Relaxed surfaces of Nb14S5 (Pnma)

Miller indices refer to the conventional cell with roughly a = 18.5 Å, b = 3.4 Å, c = 19.8 Å. A slab's termination, or an adsorbate's site, needn't be the most stable one. Unless it was free, the lattice is the bulk crystal's, which may come from another functional.

A (100) slab with N added as an adsorbate (NNb112S40), relaxed in RPBE with the first 130 atoms held:
153
Lattice="6.822 0 0 0 20.0003 0 0 0 35.3299" pbc="T T F"
S 2.558 1.773 6.322
S 5.969 1.773 6.322
Nb 0.853 3.821 6.546
Nb 4.264 3.821 6.546
Nb 2.558 6 7.116
Nb 5.969 6 7.116
Nb 0.853 8.223 7.898
Nb 4.264 8.223 7.898
Nb 0.853 0.867 8.038
Nb 4.264 0.867 8.038
S 0.853 18.198 8.387
S 4.264 18.198 8.387
Nb 2.558 3.073 8.645
Nb 5.969 3.073 8.645
Nb 2.558 10.27 9.07
Nb 5.969 10.27 9.07
Nb 0.853 5.156 9.305
Nb 4.264 5.156 9.305
S 0.853 14.834 9.275
S 4.264 14.834 9.275
Nb 2.558 16.692 9.514
Nb 5.969 16.692 9.514
S 2.558 0.658 9.922
S 5.969 0.658 9.922
Nb 2.558 7.241 9.995
Nb 5.969 7.241 9.995
Nb 0.853 12.234 10.359
Nb 4.264 12.234 10.359
Nb 0.853 2.284 10.847
Nb 4.264 2.284 10.847
Nb 0.853 18.937 10.775
Nb 4.264 18.937 10.775
Nb 0.853 9.1 11.126
Nb 4.264 9.1 11.126
S 0.853 6.405 11.649
S 4.264 6.405 11.649
Nb 2.558 4.491 11.735
Nb 5.969 4.491 11.735
Nb 0.853 15.521 11.741
Nb 4.264 15.521 11.741
S 2.558 13.546 11.838
S 5.969 13.546 11.838
Nb 2.558 10.87 12.322
Nb 5.969 10.87 12.322
Nb 2.558 0.994 12.697
Nb 5.969 0.994 12.697
Nb 2.558 17.691 12.672
Nb 5.969 17.691 12.672
Nb 2.558 7.546 13.158
Nb 5.969 7.546 13.158
Nb 0.853 12.72 13.55
Nb 4.264 12.72 13.55
S 0.853 19.304 13.558
S 4.264 19.304 13.558
Nb 0.853 3.324 14.025
Nb 4.264 3.324 14.025
S 2.558 5.206 14.129
S 5.969 5.206 14.129
Nb 2.558 14.836 14.244
Nb 5.969 14.836 14.244
Nb 0.853 9.624 14.342
Nb 4.264 9.624 14.342
Nb 0.853 16.954 14.876
Nb 4.264 16.954 14.876
S 2.558 1.769 15.098
S 5.969 1.769 15.098
Nb 2.558 19.307 15.505
Nb 5.969 19.307 15.505
Nb 0.853 6.44 15.59
Nb 4.264 6.44 15.59
S 2.558 8.395 15.705
S 5.969 8.395 15.705
Nb 2.558 11.645 15.778
Nb 5.969 11.645 15.778
Nb 2.558 4.053 16.418
Nb 5.969 4.053 16.418
Nb 0.853 14.054 16.412
Nb 4.264 14.054 16.412
Nb 0.853 1.645 17.052
Nb 4.264 1.645 17.052
S 0.853 18.395 17.124
S 4.264 18.395 17.124
Nb 2.558 16.44 17.239
Nb 5.969 16.44 17.239
Nb 0.853 9.307 17.325
Nb 4.264 9.307 17.325
S 0.853 11.769 17.732
S 4.264 11.769 17.732
Nb 2.558 6.954 17.954
Nb 5.969 6.954 17.954
Nb 2.558 19.624 18.488
Nb 5.969 19.624 18.488
Nb 0.853 4.836 18.586
Nb 4.264 4.836 18.586
S 0.853 15.207 18.701
S 4.264 15.207 18.701
Nb 2.558 13.324 18.805
Nb 5.969 13.324 18.805
Nb 2.558 2.72 19.279
Nb 5.969 2.72 19.279
S 2.558 9.304 19.272
S 5.969 9.304 19.272
Nb 0.853 17.546 19.672
Nb 4.264 17.546 19.672
Nb 0.853 10.995 20.133
Nb 4.264 10.995 20.133
Nb 0.853 7.691 20.157
Nb 4.264 7.691 20.157
Nb 0.853 0.87 20.508
Nb 4.264 0.87 20.508
S 0.853 3.546 20.992
S 4.264 3.546 20.992
Nb 2.558 5.521 21.089
Nb 5.969 5.521 21.089
Nb 0.853 14.491 21.095
Nb 4.264 14.491 21.095
S 2.558 16.405 21.181
S 5.969 16.405 21.181
Nb 2.558 19.1 21.704
Nb 5.969 19.1 21.704
Nb 2.558 12.284 21.982
Nb 5.969 12.284 21.982
Nb 2.558 8.936 22.055
Nb 5.969 8.936 22.055
Nb 2.558 2.234 22.471
Nb 5.969 2.234 22.471
Nb 0.853 17.241 22.835
Nb 4.264 17.241 22.835
S 0.853 10.658 22.908
S 4.264 10.658 22.908
Nb 0.853 6.683 23.314
Nb 4.264 6.678 23.306
S 2.558 4.826 23.556
S 5.969 4.826 23.556
Nb 2.557 15.157 23.583
Nb 5.971 15.157 23.583
Nb 0.853 0.313 23.759
Nb 4.264 0.278 23.765
Nb 0.853 13.022 24.201
Nb 4.264 13.05 24.184
S 2.568 8.18 24.439
S 5.959 8.18 24.439
Nb 2.634 10.852 24.813
Nb 5.893 10.852 24.813
Nb 2.601 18.343 24.903
Nb 5.927 18.343 24.903
Nb 4.264 16.015 25.668
Nb 0.853 16.18 25.726
Nb 2.46 13.795 26.386
Nb 6.067 13.795 26.386
S 0.853 11.485 26.465
S 4.264 11.842 26.556
N 0.853 14.705 27.143

A (100) slab with N added as an adsorbate (NNb112S40), relaxed in RPBE with the first 130 atoms held:
153
Lattice="6.822 0 0 0 20.0003 0 0 0 35.3299" pbc="T T F"
S 2.558 1.773 6.322
S 5.969 1.773 6.322
Nb 0.853 3.821 6.546
Nb 4.264 3.821 6.546
Nb 2.558 6 7.116
Nb 5.969 6 7.116
Nb 0.853 8.223 7.898
Nb 4.264 8.223 7.898
Nb 0.853 0.867 8.038
Nb 4.264 0.867 8.038
S 0.853 18.198 8.387
S 4.264 18.198 8.387
Nb 2.558 3.073 8.645
Nb 5.969 3.073 8.645
Nb 2.558 10.27 9.07
Nb 5.969 10.27 9.07
Nb 0.853 5.156 9.305
Nb 4.264 5.156 9.305
S 0.853 14.834 9.275
S 4.264 14.834 9.275
Nb 2.558 16.692 9.514
Nb 5.969 16.692 9.514
S 2.558 0.658 9.922
S 5.969 0.658 9.922
Nb 2.558 7.241 9.995
Nb 5.969 7.241 9.995
Nb 0.853 12.234 10.359
Nb 4.264 12.234 10.359
Nb 0.853 2.284 10.847
Nb 4.264 2.284 10.847
Nb 0.853 18.937 10.775
Nb 4.264 18.937 10.775
Nb 0.853 9.1 11.126
Nb 4.264 9.1 11.126
S 0.853 6.405 11.649
S 4.264 6.405 11.649
Nb 2.558 4.491 11.735
Nb 5.969 4.491 11.735
Nb 0.853 15.521 11.741
Nb 4.264 15.521 11.741
S 2.558 13.546 11.838
S 5.969 13.546 11.838
Nb 2.558 10.87 12.322
Nb 5.969 10.87 12.322
Nb 2.558 0.994 12.697
Nb 5.969 0.994 12.697
Nb 2.558 17.691 12.672
Nb 5.969 17.691 12.672
Nb 2.558 7.546 13.158
Nb 5.969 7.546 13.158
Nb 0.853 12.72 13.55
Nb 4.264 12.72 13.55
S 0.853 19.304 13.558
S 4.264 19.304 13.558
Nb 0.853 3.324 14.025
Nb 4.264 3.324 14.025
S 2.558 5.206 14.129
S 5.969 5.206 14.129
Nb 2.558 14.836 14.244
Nb 5.969 14.836 14.244
Nb 0.853 9.624 14.342
Nb 4.264 9.624 14.342
Nb 0.853 16.954 14.876
Nb 4.264 16.954 14.876
S 2.558 1.769 15.098
S 5.969 1.769 15.098
Nb 2.558 19.307 15.505
Nb 5.969 19.307 15.505
Nb 0.853 6.44 15.59
Nb 4.264 6.44 15.59
S 2.558 8.395 15.705
S 5.969 8.395 15.705
Nb 2.558 11.645 15.778
Nb 5.969 11.645 15.778
Nb 2.558 4.053 16.418
Nb 5.969 4.053 16.418
Nb 0.853 14.054 16.412
Nb 4.264 14.054 16.412
Nb 0.853 1.645 17.052
Nb 4.264 1.645 17.052
S 0.853 18.395 17.124
S 4.264 18.395 17.124
Nb 2.558 16.44 17.239
Nb 5.969 16.44 17.239
Nb 0.853 9.307 17.325
Nb 4.264 9.307 17.325
S 0.853 11.769 17.732
S 4.264 11.769 17.732
Nb 2.558 6.954 17.954
Nb 5.969 6.954 17.954
Nb 2.558 19.624 18.488
Nb 5.969 19.624 18.488
Nb 0.853 4.836 18.586
Nb 4.264 4.836 18.586
S 0.853 15.207 18.701
S 4.264 15.207 18.701
Nb 2.558 13.324 18.805
Nb 5.969 13.324 18.805
Nb 2.558 2.72 19.279
Nb 5.969 2.72 19.279
S 2.558 9.304 19.272
S 5.969 9.304 19.272
Nb 0.853 17.546 19.672
Nb 4.264 17.546 19.672
Nb 0.853 10.995 20.133
Nb 4.264 10.995 20.133
Nb 0.853 7.691 20.157
Nb 4.264 7.691 20.157
Nb 0.853 0.87 20.508
Nb 4.264 0.87 20.508
S 0.853 3.546 20.992
S 4.264 3.546 20.992
Nb 2.558 5.521 21.089
Nb 5.969 5.521 21.089
Nb 0.853 14.491 21.095
Nb 4.264 14.491 21.095
S 2.558 16.405 21.181
S 5.969 16.405 21.181
Nb 2.558 19.1 21.704
Nb 5.969 19.1 21.704
Nb 2.558 12.284 21.982
Nb 5.969 12.284 21.982
Nb 2.558 8.936 22.055
Nb 5.969 8.936 22.055
Nb 2.558 2.234 22.471
Nb 5.969 2.234 22.471
Nb 0.853 17.241 22.835
Nb 4.264 17.241 22.835
S 0.853 10.658 22.908
S 4.264 10.658 22.908
Nb 0.852 6.673 23.307
Nb 4.265 6.673 23.307
Nb 2.558 15.143 23.53
Nb 5.969 15.131 23.532
S 2.558 4.821 23.557
S 5.969 4.819 23.556
Nb 0.842 0.285 23.771
Nb 4.275 0.285 23.771
Nb 0.847 13.044 24.191
Nb 4.27 13.044 24.191
S 2.558 8.175 24.434
S 5.969 8.176 24.437
Nb 2.558 10.844 24.788
Nb 5.969 10.819 24.773
Nb 2.558 18.327 24.857
Nb 5.969 18.399 24.907
Nb 0.952 16.006 25.769
Nb 4.165 16.006 25.769
Nb 5.969 13.754 26.211
Nb 2.558 13.616 26.413
S 0.835 11.685 26.517
S 4.282 11.685 26.517
N 2.558 15.533 26.922

A (100) slab with Cl added as an adsorbate (ClNb112S40), relaxed in r2SCAN with the first 76 atoms held:
153
Lattice="6.7794 0 0 0 19.852 0 0 0 35.1809" pbc="T T F"
S 2.542 1.786 6.322
S 5.932 1.786 6.322
Nb 0.847 3.808 6.547
Nb 4.237 3.808 6.547
Nb 2.542 5.967 7.114
Nb 5.932 5.967 7.114
Nb 0.847 8.163 7.877
Nb 4.237 8.163 7.877
Nb 0.847 0.875 8.023
Nb 4.237 0.875 8.023
S 0.847 18.073 8.36
S 4.237 18.073 8.36
Nb 2.542 3.056 8.638
Nb 5.932 3.056 8.638
Nb 2.542 10.194 9.031
Nb 5.932 10.194 9.031
S 0.847 14.725 9.225
S 4.237 14.725 9.225
Nb 0.847 5.12 9.296
Nb 4.237 5.12 9.296
Nb 2.542 16.568 9.47
Nb 5.932 16.568 9.47
S 2.542 0.656 9.897
S 5.932 0.656 9.897
Nb 2.542 7.189 9.973
Nb 5.932 7.189 9.973
Nb 0.847 12.133 10.287
Nb 4.237 12.133 10.287
Nb 0.847 18.787 10.741
Nb 4.237 18.787 10.741
Nb 0.847 2.271 10.822
Nb 4.237 2.271 10.822
Nb 0.847 9.028 11.094
Nb 4.237 9.028 11.094
S 0.847 6.362 11.619
S 4.237 6.362 11.619
Nb 2.542 4.457 11.714
Nb 5.932 4.457 11.714
Nb 0.847 15.406 11.675
Nb 4.237 15.406 11.675
S 2.542 13.437 11.769
S 5.932 13.437 11.769
Nb 2.542 10.786 12.265
Nb 5.932 10.786 12.265
Nb 2.542 1.004 12.644
Nb 5.932 1.004 12.644
Nb 2.542 17.553 12.613
Nb 5.932 17.553 12.613
Nb 2.542 7.493 13.124
Nb 5.932 7.493 13.124
Nb 0.847 12.619 13.474
Nb 4.237 12.619 13.474
S 0.847 19.16 13.493
S 4.237 19.16 13.493
Nb 0.847 3.301 13.98
Nb 4.237 3.301 13.98
S 2.542 5.167 14.091
S 5.932 5.167 14.091
Nb 2.542 14.716 14.167
Nb 5.932 14.716 14.167
Nb 0.847 9.548 14.284
Nb 4.237 9.548 14.284
Nb 0.847 16.825 14.797
Nb 4.237 16.825 14.797
S 2.542 1.754 15.04
S 5.932 1.754 15.04
Nb 2.542 19.162 15.431
Nb 5.932 19.162 15.431
Nb 0.847 6.38 15.54
Nb 4.237 6.38 15.54
S 2.542 8.321 15.647
S 5.932 8.321 15.647
Nb 2.542 11.546 15.691
Nb 5.932 11.546 15.691
Nb 2.542 4.013 16.359
Nb 5.932 4.013 16.359
Nb 0.847 13.941 16.326
Nb 4.237 13.942 16.326
Nb 0.847 1.613 16.99
Nb 4.237 1.615 16.992
S 0.847 18.246 17.037
S 4.237 18.242 17.036
Nb 2.539 16.301 17.146
Nb 5.935 16.301 17.146
Nb 0.847 9.238 17.25
Nb 4.237 9.239 17.251
S 0.847 11.684 17.641
S 4.237 11.686 17.641
Nb 2.543 6.902 17.88
Nb 5.931 6.902 17.88
Nb 2.544 19.469 18.398
Nb 5.93 19.469 18.398
Nb 0.847 4.793 18.503
Nb 4.237 4.79 18.51
S 0.847 15.099 18.604
S 4.237 15.095 18.601
Nb 2.539 13.23 18.701
Nb 5.935 13.23 18.701
Nb 2.542 2.691 19.2
Nb 5.932 2.691 19.2
S 2.543 9.238 19.188
S 5.932 9.238 19.188
Nb 0.847 17.425 19.58
Nb 4.237 17.419 19.57
Nb 0.847 10.931 20.035
Nb 4.237 10.933 20.037
Nb 0.847 7.627 20.061
Nb 4.237 7.626 20.062
Nb 0.847 0.868 20.415
Nb 4.237 0.86 20.415
S 0.847 3.536 20.887
S 4.237 3.512 20.901
Nb 2.544 5.485 20.999
Nb 5.93 5.485 20.999
Nb 0.847 14.394 20.986
Nb 4.237 14.384 20.977
S 2.539 16.292 21.082
S 5.936 16.292 21.082
Nb 2.539 18.963 21.604
Nb 5.935 18.963 21.604
Nb 2.542 8.859 21.935
Nb 5.933 8.859 21.935
Nb 2.541 12.2 21.857
Nb 5.933 12.2 21.857
Nb 2.516 2.235 22.375
Nb 5.959 2.235 22.375
Nb 0.847 17.133 22.746
Nb 4.237 17.105 22.702
S 0.847 10.582 22.785
S 4.237 10.579 22.767
Nb 0.847 6.642 23.203
Nb 4.237 6.637 23.201
S 2.54 4.797 23.448
S 5.935 4.797 23.448
Nb 2.539 15.045 23.402
Nb 5.935 15.045 23.402
Nb 4.237 0.26 23.616
Nb 0.847 0.336 23.66
Nb 4.237 12.971 24.047
Nb 0.847 12.963 24.055
S 2.545 8.141 24.315
S 5.929 8.141 24.315
Nb 2.563 10.783 24.65
Nb 5.912 10.783 24.65
Nb 2.627 18.072 24.858
Nb 5.848 18.072 24.858
Nb 0.847 15.829 25.589
Nb 4.237 15.862 25.585
Nb 2.516 13.688 26.146
Nb 5.959 13.688 26.146
Cl 0.847 19.427 26.179
S 0.847 11.644 26.356
S 4.237 11.709 26.353
